Relaxed crystal structures

K2NiF5 (Immm), relaxed in r2SCAN+U:
{"group": "Immm", "cell": {"a": 10.104, "b": 7.149, "c": 4.071}, "sites": [["K", "4f", 0.2412, 0.5, 0], ["Ni", "2a", 0, 0, 0], ["F", "2c", 0.5, 0.5, 0], ["F", "8n", 0.1295, 0.1757, 0]]}

K5Ni2F11 (P4mm), relaxed in r2SCAN+U:
{"group": "P4mm", "cell": {"a": 5.98, "c": 8.023}, "sites": [["K", "2c", 0.5, 0, 0.26], ["K", "2c", 0.5, 0, 0.7073], ["K", "1b", 0.5, 0.5, 0.9726], ["Ni", "1a", 0, 0, -0.0204], ["Ni", "1a", 0, 0, 0.4883], ["F", "1a", 0, 0, 0.2328], ["F", "1a", 0, 0, 0.7343], ["F", "4d", 0.2129, 0.2129, -0.0268], ["F", "4d", 0.2145, 0.2145, 0.4936], ["F", "1b", 0.5, 0.5, 0.26]]}
